Relaxed structures from a DFT study of Hf on Si's site in SiGe (F-43m)

They can include metastable forms and reference structures, such as a clean host or a free molecule. Learned potentials proposed many of the starting structures, and made any amorphous part.

A periodic cell (Ge128HfSi127), relaxed in r2SCAN:
256
Lattice="-11.0935 11.0935 11.0935 11.0935 -11.0935 11.0935 11.0935 11.0935 -11.0935" pbc="T T T"
Ge 11.09 11.093 -8.324
Ge 13.856 5.562 -5.554
Ge 11.089 8.318 -5.558
Ge 8.317 11.095 -5.554
Si 6.932 6.933 -4.171
Si 12.476 6.943 -4.16
Si 9.708 9.709 -4.171
Si 6.933 12.483 -4.169
Si 15.234 4.186 -4.148
Ge 13.864 2.775 -2.771
Ge 5.548 5.541 -2.787
Ge 11.091 5.547 -2.782
Ge 8.324 8.318 -2.786
Ge 5.539 11.103 -2.788
Ge 11.09 11.094 -2.777
Ge 8.311 13.869 -2.774
Ge 5.534 16.64 -2.774
Si 4.154 1.387 -1.388
Si 9.701 1.391 -1.388
Si 15.25 1.39 -1.383
Si 6.931 4.159 -1.392
Si 12.474 4.165 -1.388
Si 4.141 6.921 -1.413
Si 9.707 6.935 -1.391
Si 6.945 9.725 -1.413
Si 4.147 12.48 -1.405
Si 6.922 15.253 -1.387
Si 4.144 18.021 -1.385
Ge 5.61 8.255 -0.063
Ge 8.316 0.001 -0.003
Ge 13.862 0.003 0.002
Ge 19.414 0 0.003
Ge 0 2.775 0.001
Ge 5.545 2.772 -0.004
Ge 11.094 2.772 -0.002
Ge 16.638 2.778 0.001
Ge 2.77 5.544 -0.002
Ge 8.332 5.533 -0.008
Ge 13.865 5.55 -0.002
Ge 11.094 8.321 -0.004
Ge 8.321 11.096 -0.002
Ge 2.671 11.196 -0.03
Ge 5.52 13.872 -0.006
Ge 2.741 16.625 -0.024
Ge 0.182 13.684 0.184
Si 4.232 9.634 1.317
Si 4.155 -1.386 1.386
Si 9.705 -1.381 1.386
Si 15.249 -1.383 1.386
Si 1.384 1.385 1.384
Si 6.931 1.388 1.386
Si 12.477 1.389 1.388
Si 18.024 1.387 1.385
Si 4.156 4.157 1.383
Si 9.711 4.154 1.389
Si 15.247 4.161 1.386
Si 1.369 6.935 1.37
Si 6.956 6.91 1.394
Si 12.478 6.935 1.386
Si 9.709 9.71 1.383
Si 6.931 12.497 1.37
Si 4.146 15.272 1.386
Si 1.383 18.018 1.384
Hf 2.573 11.294 2.573
Ge -0.031 11.199 2.669
Ge 2.67 13.898 2.671
Ge -0.025 16.625 2.742
Ge 8.317 -2.766 2.771
Ge 13.863 -2.77 2.773
Ge 5.542 0.001 2.77
Ge 11.091 0.003 2.774
Ge 16.636 0.003 2.773
Ge 2.769 2.771 2.77
Ge 8.32 2.77 2.773
Ge 13.862 2.775 2.774
Ge 19.409 2.775 2.773
Ge -0.003 5.544 2.771
Ge 5.551 5.534 2.77
Ge 11.095 5.545 2.773
Ge 16.632 5.548 2.771
Ge 2.786 8.271 2.786
Ge 8.332 8.315 2.77
Ge 5.595 11.08 2.786
Ge 2.765 19.413 2.766
Si -1.414 6.921 4.141
Si -1.406 12.481 4.147
Si 1.385 15.272 4.147
Si -1.386 18.021 4.145
Si 4.157 -4.15 4.158
Si 9.708 -4.149 4.157
Si 1.385 -1.386 4.156
Si 6.932 -1.38 4.16
Si 12.479 -1.383 4.159
Si 18.026 -1.386 4.154
Si -1.389 1.387 4.154
Si 4.155 1.388 4.156
Si 9.706 1.389 4.164
Si 15.248 1.387 4.159
Si 1.382 4.157 4.157
Si 6.937 4.156 4.164
Si 12.477 4.159 4.164
Si 18.015 4.157 4.157
Si 4.18 6.914 4.18
Si 9.71 6.929 4.164
Si 15.246 6.933 4.16
Si 1.316 9.634 4.232
Si 6.952 9.686 4.18
Si 4.232 12.55 4.233
Ge 8.324 -5.534 5.549
Ge 5.544 -2.766 5.545
Ge 11.089 -2.762 5.549
Ge 16.637 -2.772 5.54
Ge 2.77 0.001 5.543
Ge 8.315 0.005 5.548
Ge 13.858 0.007 5.548
Ge -0.005 2.772 5.546
Ge 5.542 2.769 5.543
Ge 16.628 2.777 5.549
Ge -2.787 5.542 5.548
Ge 13.861 5.55 5.548
Ge 11.097 8.323 5.543
Ge -2.789 11.103 5.539
Ge -0.006 13.872 5.521
Ge -2.774 16.64 5.535
Ge 11.09 2.775 5.553
Ge 2.769 5.534 5.551
Ge 8.326 5.54 5.55
Ge -0.064 8.256 5.611
Ge 5.559 8.307 5.56
Ge 2.786 11.08 5.595
Ge 8.332 11.097 5.551
Ge 5.611 13.93 5.611
Si 9.707 -6.929 6.932
Si 12.476 -4.161 6.924
Si 6.932 -4.15 6.933
Si 4.159 -1.38 6.933
Si 9.708 -1.371 6.94
Si 15.25 -1.385 6.923
Si 1.385 1.388 6.932
Si 6.933 1.396 6.934
Si 12.476 1.389 6.943
Si -1.392 4.159 6.932
Si 4.163 4.156 6.937
Si 9.706 4.159 6.947
Si 15.237 4.158 6.94
Si -4.172 6.933 6.933
Si 6.944 6.922 6.944
Si 12.47 6.933 6.934
Si -1.414 9.725 6.945
Si 9.71 9.702 6.937
Si -4.17 12.483 6.933
Si 1.369 12.497 6.931
Si -1.388 15.253 6.923
Si 1.393 6.91 6.956
Si 4.18 9.686 6.953
Si 6.956 12.473 6.957
Ge 8.332 -8.312 8.333
Ge 13.865 -8.318 8.316
Ge 5.548 -5.534 8.325
Ge 11.091 -5.539 8.319
Ge 2.77 -2.766 8.318
Ge 8.319 -2.762 8.32
Ge 13.856 -2.767 8.305
Ge 5.548 0.005 8.316
Ge 11.068 0.031 8.336
Ge 2.772 2.771 8.321
Ge 8.329 2.758 8.33
Ge 13.835 2.797 8.336
Ge -0.009 5.534 8.333
Ge 5.549 5.54 8.327
Ge 11.108 5.537 8.33
Ge -2.787 8.318 8.325
Ge 2.769 8.315 8.332
Ge 8.326 8.316 8.327
Ge 13.861 8.319 8.316
Ge -5.555 11.095 8.318
Ge -0.003 11.096 8.322
Ge 5.551 11.097 8.332
Ge -2.775 13.869 8.312
Si 9.711 -9.709 9.712
Si 6.931 -6.929 9.708
Si 12.474 -6.933 9.701
Si 4.157 -4.149 9.709
Si 9.706 -4.15 9.707
Si 1.385 -1.381 9.706
Si 6.939 -1.371 9.709
Si 12.48 -1.374 9.689
Si -1.389 1.392 9.701
Si 4.163 1.389 9.707
Si 1.388 4.155 9.712
Si 6.946 4.16 9.707
Si -1.392 6.935 9.708
Si 4.164 6.929 9.711
Si 9.706 6.92 9.707
Si -4.172 9.709 9.709
Si 1.382 9.71 9.71
Si 6.937 9.702 9.711
Si 12.477 9.702 9.707
Si 9.76 1.469 9.761
Si 12.397 4.106 9.761
Ge 8.319 -5.539 11.092
Ge 5.548 -2.762 11.09
Ge 11.087 -2.747 11.088
Ge 2.773 0.003 11.091
Ge 8.335 0.031 11.069
Ge -0.003 2.772 11.095
Ge 5.552 2.775 11.091
Ge -2.782 5.547 11.091
Ge 2.772 5.546 11.096
Ge 8.328 5.538 11.108
Ge -5.559 8.318 11.089
Ge -0.005 8.321 11.094
Ge 5.542 8.324 11.098
Ge 11.09 8.313 11.091
Ge -8.325 11.093 11.091
Si 9.759 4.107 12.398
Si 9.7 -6.933 12.475
Si 6.923 -4.16 12.477
Si 4.158 -1.383 12.48
Si 9.688 -1.373 12.48
Si 1.387 1.389 12.478
Si 6.942 1.389 12.477
Si -1.389 4.165 12.475
Si 4.164 4.159 12.477
Si -4.161 6.943 12.477
Si 1.385 6.935 12.479
Si 6.933 6.933 12.471
Si 9.706 9.702 12.478
Ge 8.335 2.798 13.836
Ge 2.772 -2.77 13.864
Ge 8.305 -2.766 13.857
Ge 0.001 0.003 13.863
Ge 5.547 0.007 13.859
Ge -2.772 2.775 13.864
Ge 2.773 2.775 13.863
Ge -5.555 5.562 13.857
Ge -0.003 5.55 13.866
Ge 5.547 5.55 13.862
Ge 8.315 8.319 13.862
Si 1.385 -1.383 15.25
Si 4.159 1.387 15.249
Si -4.149 4.186 15.235
Si 1.385 4.161 15.248
Si 6.939 4.158 15.238
Si 4.159 6.933 15.247
Si 6.922 -1.384 15.251
Si -1.384 1.39 15.251
Ge 5.539 -2.772 16.638
Ge 2.772 0.003 16.637
Ge 0.001 2.777 16.639
Ge 5.548 2.777 16.629
Ge 2.77 5.548 16.633
Si 4.153 -1.386 18.026
Si 1.385 1.387 18.025
Si 4.157 4.157 18.016
Ge 0.002 0 19.415

A periodic cell (Ge128HfSi127), relaxed in HSE06:
256
Lattice="-11.1025 11.1025 11.1025 11.1025 -11.1025 11.1025 11.1025 11.1025 -11.1025" pbc="T T T"
Si 9.713 9.722 -9.708
Ge 8.327 8.327 -8.326
Ge 13.876 8.326 -8.327
Ge 8.325 13.875 -8.324
Si 9.714 6.939 -6.939
Si 6.939 9.714 -6.939
Ge 8.327 5.551 -5.552
Ge 5.552 8.326 -5.552
Ge 11.102 8.327 -5.552
Ge 8.325 11.106 -5.554
Ge 5.552 13.879 -5.55
Si 9.714 4.164 -4.164
Si 6.94 6.94 -4.165
Si 12.488 6.938 -4.164
Si 4.164 9.715 -4.164
Si 9.715 9.722 -4.171
Si 6.939 12.49 -4.163
Si 4.167 15.268 -4.161
Ge 8.325 2.777 -2.777
Ge 13.879 2.775 -2.777
Ge 16.651 5.548 -2.774
Ge 5.549 5.553 -2.779
Ge 11.101 5.552 -2.777
Ge 8.326 8.339 -2.788
Ge 13.874 8.325 -2.774
Ge 5.553 11.103 -2.775
Ge 2.806 13.879 -2.745
Si 6.936 4.166 -1.392
Si 12.489 4.163 -1.389
Si 4.162 6.94 -1.389
Si 15.264 6.938 -1.387
Si 9.716 6.959 -1.408
Si 1.387 9.715 -1.386
Si 6.94 9.716 -1.389
Si 4.183 12.488 -1.368
Si 1.389 15.268 -1.384
Ge 2.773 0 -0.001
Ge 19.429 0.001 0
Ge -0.001 2.775 0
Ge 5.519 2.776 -0.032
Ge 11.1 2.774 -0.003
Ge 16.655 2.775 -0.001
Ge 2.772 5.553 -0.002
Ge 8.325 5.583 -0.032
Ge 13.876 5.55 0.001
Ge -0.001 8.326 0.002
Ge 5.549 8.33 -0.002
Ge 11.102 8.329 -0.001
Ge 2.776 11.103 0.002
Ge 8.327 11.103 0
Ge 0.001 13.879 0.001
Ge 5.563 13.878 0.012
Ge 2.777 16.655 0.003
Ge 0 19.442 0.012
Si 6.899 1.392 1.348
Si 12.53 1.384 1.348
Si 9.71 4.203 1.348
Si 4.162 -1.388 1.388
Si 1.387 1.388 1.388
Si 18.041 1.388 1.388
Si -1.388 4.156 1.395
Si 4.158 4.166 1.385
Si 15.267 4.163 1.388
Si 1.386 6.94 1.389
Si 6.936 6.944 1.385
Si 12.49 6.94 1.388
Si -1.388 9.714 1.388
Si 4.162 9.716 1.389
Si 9.714 9.715 1.388
Si 1.388 12.49 1.388
Si 6.946 12.489 1.395
Si -1.388 15.266 1.388
Si 4.164 15.265 1.389
Si 1.386 18.043 1.389
Ge 11.22 -0.119 2.658
Ge 8.208 2.894 2.657
Ge 8.328 -2.779 2.777
Ge 0 0.003 2.779
Ge 5.547 0.001 2.777
Ge 16.655 -0.002 2.774
Ge 2.773 2.777 2.774
Ge 13.881 2.774 2.777
Ge -0.001 5.551 2.777
Ge 5.519 5.583 2.774
Ge 11.1 5.554 2.777
Ge -2.775 8.327 2.776
Ge 2.762 8.34 2.775
Ge 8.325 8.328 2.774
Ge -0.004 11.106 2.775
Ge 5.551 11.103 2.777
Ge 11.099 11.102 2.779
Ge -2.773 13.875 2.775
Ge 2.775 13.877 2.776
Ge -0.001 16.654 2.776
Ge 5.549 16.652 2.776
Si 1.387 -1.388 4.163
Si 6.899 -1.427 4.167
Si 12.53 -1.428 4.16
Si -1.388 1.388 4.163
Si 4.158 1.388 4.163
Hf 9.713 1.387 4.162
Si 15.27 1.388 4.163
Si -4.164 4.164 4.163
Si 1.387 4.164 4.163
Si 6.898 4.204 4.159
Si 12.529 4.203 4.167
Si -1.388 6.939 4.163
Si 9.714 6.943 4.163
Si 4.142 6.96 4.165
Si -4.157 9.722 4.162
Si 1.38 9.722 4.164
Si 6.938 9.715 4.164
Si -1.388 12.49 4.163
Si 4.163 12.49 4.163
Si -4.157 15.259 4.164
Si 1.38 15.259 4.163
Si 4.143 18.021 4.161
Ge 11.101 -2.779 5.55
Ge 13.881 0.001 5.55
Ge 0 2.772 5.548
Ge 5.547 2.774 5.55
Ge 8.328 5.554 5.55
Ge 8.329 11.102 5.548
Ge 8.325 -5.553 5.553
Ge 5.519 -2.807 5.552
Ge 2.773 -0.001 5.553
Ge -2.776 5.551 5.55
Ge 2.773 5.552 5.551
Ge 13.909 5.582 5.552
Ge -5.539 8.339 5.552
Ge -0.001 8.327 5.551
Ge 5.55 8.328 5.551
Ge 11.103 8.329 5.553
Ge -2.773 11.106 5.552
Ge 2.775 11.103 5.551
Ge -5.552 13.877 5.551
Ge -0.004 13.875 5.552
Ge 5.551 13.878 5.55
Ge 2.763 16.641 5.552
Ge 8.209 -0.118 5.67
Ge 11.219 2.892 5.668
Si 9.714 -6.939 6.939
Si 6.936 -4.168 6.941
Si 12.49 -4.165 6.939
Si 4.158 -1.39 6.941
Si 1.387 1.388 6.939
Si -1.389 4.156 6.932
Si 4.162 4.163 6.939
Si -4.163 6.94 6.938
Si 1.386 6.938 6.937
Si 6.939 6.94 6.939
Si 12.492 6.943 6.941
Si -6.939 9.716 6.938
Si -1.388 9.714 6.939
Si 4.164 9.716 6.937
Si 9.714 9.715 6.939
Si -4.164 12.49 6.939
Si 1.387 12.49 6.939
Si 6.946 12.491 6.932
Si 4.162 15.264 6.938
Si 9.71 -1.428 6.979
Si 6.899 1.384 6.979
Si 12.529 1.391 6.979
Si 9.718 4.202 6.978
Ge 8.327 -8.327 8.327
Ge 11.102 -5.553 8.328
Ge 13.877 -2.775 8.326
Ge -0.001 0.001 8.327
Ge 11.101 0.001 8.33
Ge -2.776 2.775 8.327
Ge 2.773 2.775 8.328
Ge 8.328 2.774 8.33
Ge 0 5.539 8.314
Ge -5.549 5.553 8.329
Ge 5.552 5.55 8.326
Ge -8.326 8.33 8.329
Ge -2.776 8.326 8.325
Ge 2.777 8.325 8.323
Ge 8.327 8.329 8.328
Ge -5.553 11.103 8.325
Ge 0.001 11.101 8.325
Ge 5.563 11.102 8.314
Ge 8.325 -2.808 8.359
Ge 5.519 -0.001 8.358
Ge 11.103 5.582 8.358
Si 9.714 -9.715 9.715
Si 6.94 -6.941 9.716
Si 12.488 -6.94 9.714
Si 9.716 -4.184 9.735
Si 1.386 -1.387 9.716
Si 6.936 -1.39 9.719
Si -1.388 1.388 9.715
Si 4.143 1.39 9.735
Si 9.714 1.388 9.719
Si -4.163 4.162 9.716
Si 1.386 4.162 9.713
Si 6.939 4.163 9.716
Si -6.939 6.94 9.716
Si -1.39 6.918 9.694
Si 4.164 6.938 9.713
Si 9.712 6.959 9.735
Si -9.717 9.716 9.716
Si -4.164 9.715 9.713
Si 1.39 9.712 9.71
Si 6.94 9.716 9.714
Si -6.96 12.488 9.694
Si -1.389 12.49 9.71
Si 4.183 12.492 9.694
Ge 8.326 -5.564 11.115
Ge 5.549 -2.778 11.106
Ge 2.763 0 11.115
Ge 8.325 -0.001 11.104
Ge -0.002 2.775 11.103
Ge 5.55 2.775 11.104
Ge -2.776 5.549 11.101
Ge 2.777 5.548 11.1
Ge 8.327 5.552 11.104
Ge -5.551 8.328 11.103
Ge 0 8.295 11.071
Ge 5.554 8.325 11.101
Ge -2.775 11.104 11.099
Ge 2.806 11.101 11.071
Si 6.94 -4.165 12.492
Si 4.162 -1.387 12.492
Si 1.38 1.389 12.498
Si 6.938 1.388 12.491
Si -1.388 4.163 12.49
Si 4.164 4.162 12.491
Si -4.164 6.938 12.49
Si 1.39 6.934 12.488
Si 6.94 6.938 12.491
Si -1.384 9.675 12.45
Si 4.167 9.712 12.488
Ge 5.552 -5.55 13.878
Ge 2.776 -2.774 13.878
Ge 5.551 0.001 13.878
Ge -2.773 2.776 13.881
Ge 2.775 2.775 13.879
Ge 0.001 5.55 13.877
Ge 5.563 5.539 13.878
Ge 2.807 8.295 13.877
Si 4.183 -4.143 15.264
Si 1.387 -1.388 15.266
Si -1.388 1.388 15.266
Si 4.163 1.388 15.266
Si -4.164 4.163 15.266
Si 1.387 4.163 15.266
Si -1.389 6.935 15.266
Si 4.183 6.918 15.268
Ge 2.775 0 16.653
Ge -0.004 2.776 16.651
Ge 2.776 5.549 16.653
Si 1.38 1.387 18.034
Si 4.162 4.162 18.04
Ge -0.002 0 19.429
Ge 2.762 2.776 19.417

A periodic cell (Ge128HfSi127), relaxed in DD-r2SCAN (7.7% exact exchange):
256
Lattice="-11.077 11.077 11.077 11.077 -11.077 11.077 11.077 11.077 -11.077" pbc="T T T"
Si 9.691 9.699 -9.685
Ge 8.307 8.308 -8.307
Ge 13.844 8.307 -8.307
Ge 8.306 13.843 -8.305
Si 9.692 6.923 -6.923
Si 6.923 9.692 -6.923
Ge 8.308 5.538 -5.539
Ge 5.54 8.307 -5.539
Ge 11.076 8.308 -5.539
Ge 8.306 11.08 -5.541
Ge 5.539 13.848 -5.537
Si 9.692 4.154 -4.154
Si 6.924 6.924 -4.155
Si 12.459 6.922 -4.155
Si 4.154 9.693 -4.154
Si 9.693 9.699 -4.161
Si 6.923 12.462 -4.153
Si 4.158 15.233 -4.151
Ge 8.306 2.771 -2.771
Ge 13.847 2.769 -2.771
Ge 5.536 5.541 -2.772
Ge 11.076 5.539 -2.771
Ge 16.613 5.535 -2.767
Ge 8.307 8.32 -2.781
Ge 13.842 8.306 -2.767
Ge 5.54 11.077 -2.768
Ge 2.799 13.847 -2.738
Si 6.92 4.156 -1.389
Si 12.461 4.154 -1.385
Si 4.152 6.924 -1.386
Si 9.694 6.943 -1.404
Si 15.229 6.922 -1.383
Si 1.384 9.693 -1.383
Si 6.924 9.694 -1.386
Si 4.173 12.46 -1.365
Si 1.387 15.233 -1.38
Ge 2.767 0 -0.001
Ge 8.309 0.001 -0.003
Ge 19.384 0.001 0.001
Ge -0.001 2.768 0.001
Ge 5.507 2.77 -0.031
Ge 11.075 2.768 -0.003
Ge 16.617 2.769 -0.001
Ge 2.765 5.541 -0.002
Ge 13.845 5.537 0.001
Ge 8.306 5.569 -0.031
Ge -0.001 8.307 0.002
Ge 5.536 8.311 -0.002
Ge 11.076 8.309 -0.001
Ge 2.77 11.077 0.002
Ge 8.308 11.077 0
Ge 0.001 13.848 0.002
Ge 5.55 13.847 0.012
Ge 2.771 16.617 0.004
Ge 0 19.397 0.012
Si 6.884 1.389 1.347
Si 12.499 1.38 1.347
Si 9.687 4.192 1.347
Si 4.152 -1.384 1.385
Si 1.384 1.385 1.385
Si 18 1.385 1.385
Si -1.384 4.147 1.392
Si 4.149 4.156 1.382
Si 15.231 4.154 1.385
Si 1.382 6.924 1.386
Si 6.92 6.928 1.382
Si 12.461 6.924 1.385
Si -1.385 9.692 1.385
Si 4.152 9.694 1.386
Si 9.692 9.693 1.385
Si 1.384 12.462 1.385
Si 6.93 12.461 1.392
Si -1.385 15.231 1.385
Si 4.155 15.23 1.386
Si 1.383 18.001 1.386
Ge 11.19 -0.114 2.656
Ge 8.193 2.883 2.656
Ge 8.309 -2.772 2.771
Ge 0 0.003 2.772
Ge 5.535 0.001 2.771
Ge 16.616 -0.001 2.768
Ge 2.767 2.771 2.768
Ge 13.849 2.768 2.771
Ge -0.001 5.538 2.77
Ge 11.075 5.542 2.771
Ge 5.507 5.569 2.768
Ge -2.769 8.308 2.77
Ge 2.757 8.32 2.769
Ge 8.306 8.309 2.768
Ge -0.004 11.08 2.769
Ge 5.538 11.077 2.77
Ge 11.073 11.076 2.773
Ge -2.767 13.843 2.769
Ge 2.768 13.845 2.77
Ge -0.001 16.615 2.77
Ge 5.537 16.614 2.77
Si 12.499 -1.423 4.149
Si 6.884 4.192 4.149
Si 1.384 -1.385 4.154
Si 6.885 -1.423 4.159
Si -1.385 1.385 4.154
Si 4.149 1.385 4.154
Hf 9.692 1.385 4.154
Si 15.234 1.385 4.154
Si -4.154 4.154 4.154
Si 1.384 4.154 4.154
Si 12.499 4.192 4.159
Si -1.385 6.923 4.154
Si 4.133 6.943 4.156
Si 9.692 6.927 4.154
Si -4.147 9.699 4.153
Si 1.377 9.699 4.155
Si 6.922 9.693 4.154
Si -1.385 12.462 4.154
Si 4.153 12.462 4.154
Si -4.147 15.224 4.155
Si 1.377 15.224 4.153
Si 4.134 17.98 4.152
Ge 8.306 -5.54 5.54
Ge 13.847 -5.54 5.538
Ge 5.507 -2.8 5.54
Ge 11.075 -2.772 5.537
Ge 2.767 -0.001 5.54
Ge 13.849 0.001 5.537
Ge 0 2.766 5.536
Ge 5.535 2.768 5.537
Ge -2.769 5.538 5.538
Ge 2.767 5.539 5.538
Ge 8.308 5.541 5.537
Ge 13.876 5.569 5.54
Ge -5.527 8.32 5.539
Ge -0.001 8.308 5.538
Ge 5.537 8.309 5.538
Ge 11.078 8.309 5.54
Ge -2.767 11.08 5.539
Ge 2.768 11.078 5.538
Ge 8.31 11.076 5.536
Ge -5.539 13.845 5.538
Ge -0.004 13.843 5.539
Ge 5.538 13.846 5.538
Ge 2.757 16.603 5.539
Ge 8.193 -0.114 5.653
Ge 11.19 2.883 5.653
Si 9.692 -6.923 6.924
Si 6.92 -4.159 6.926
Si 12.461 -4.155 6.923
Si 4.149 -1.387 6.926
Si 1.384 1.384 6.924
Si -1.386 4.147 6.916
Si 4.152 4.154 6.923
Si -4.153 6.924 6.922
Si 1.383 6.922 6.922
Si 6.923 6.924 6.923
Si 12.464 6.928 6.926
Si -6.922 9.694 6.922
Si -1.385 9.692 6.923
Si 4.155 9.693 6.922
Si 9.692 9.693 6.924
Si -4.155 12.462 6.923
Si 1.384 12.462 6.923
Si 6.93 12.462 6.916
Si 4.152 15.229 6.922
Si 9.687 -1.423 6.961
Si 6.884 1.38 6.961
Si 12.499 1.389 6.962
Si 9.697 4.192 6.961
Ge 8.308 -8.308 8.308
Ge 11.076 -5.54 8.309
Ge 8.306 -2.8 8.339
Ge 13.845 -2.768 8.307
Ge -0.001 0.001 8.308
Ge 5.507 -0.001 8.339
Ge 11.075 0.001 8.311
Ge -2.77 2.768 8.308
Ge 2.767 2.769 8.309
Ge 8.308 2.768 8.311
Ge -5.536 5.54 8.31
Ge 0 5.526 8.296
Ge 5.539 5.537 8.307
Ge 11.077 5.569 8.339
Ge -8.306 8.311 8.31
Ge -2.769 8.307 8.306
Ge 2.771 8.306 8.305
Ge 8.308 8.309 8.309
Ge -5.54 11.077 8.306
Ge 0.001 11.076 8.306
Ge 5.55 11.077 8.296
Si 9.692 -9.692 9.693
Si 6.924 -6.925 9.694
Si 12.459 -6.924 9.691
Si 9.694 -4.174 9.712
Si 1.382 -1.384 9.694
Si 6.92 -1.387 9.697
Si -1.385 1.385 9.693
Si 4.134 1.386 9.712
Si 9.692 1.385 9.697
Si -4.153 4.153 9.694
Si 1.383 4.152 9.691
Si 6.923 4.154 9.694
Si -6.922 6.924 9.694
Si -1.387 6.903 9.673
Si 4.154 6.922 9.691
Si 9.69 6.943 9.712
Si -9.694 9.694 9.694
Si -4.154 9.693 9.692
Si 1.387 9.69 9.688
Si 6.924 9.693 9.691
Si -6.943 12.46 9.673
Si -1.385 12.462 9.688
Si 4.173 12.463 9.673
Ge 0 8.277 11.047
Ge 2.799 11.076 11.047
Ge 8.307 -5.551 11.089
Ge 5.536 -2.771 11.081
Ge 2.757 -0.001 11.089
Ge 8.306 -0.001 11.079
Ge -0.001 2.769 11.078
Ge 5.537 2.769 11.079
Ge -2.769 5.537 11.076
Ge 2.771 5.535 11.075
Ge 8.308 5.539 11.079
Ge -5.538 8.309 11.078
Ge 5.541 8.306 11.075
Si -1.38 9.654 12.424
Si 6.924 -4.155 12.463
Si 4.152 -1.384 12.463
Si 1.377 1.385 12.469
Si 6.922 1.384 12.462
Si -1.385 4.154 12.462
Si 4.155 4.152 12.463
Si -4.154 6.922 12.462
Si 1.387 6.918 12.459
Si 6.924 6.922 12.463
Si 4.158 9.69 12.459
Ge 5.54 -5.538 13.847
Ge 2.77 -2.768 13.847
Ge 5.538 0.001 13.847
Ge -2.767 2.77 13.85
Ge 2.768 2.769 13.847
Ge 0.001 5.537 13.845
Ge 5.55 5.526 13.846
Ge 2.799 8.277 13.845
Si 4.173 -4.134 15.229
Si 1.384 -1.384 15.231
Si -1.385 1.385 15.231
Si 4.153 1.385 15.231
Si -4.155 4.154 15.231
Si 1.384 4.154 15.231
Si -1.385 6.919 15.231
Si 4.173 6.903 15.233
Ge 2.768 0 16.615
Ge -0.004 2.77 16.613
Si 1.377 1.384 17.993
Si 4.152 4.153 17.999
Ge -0.001 0 19.385
Ge 2.757 2.77 19.373
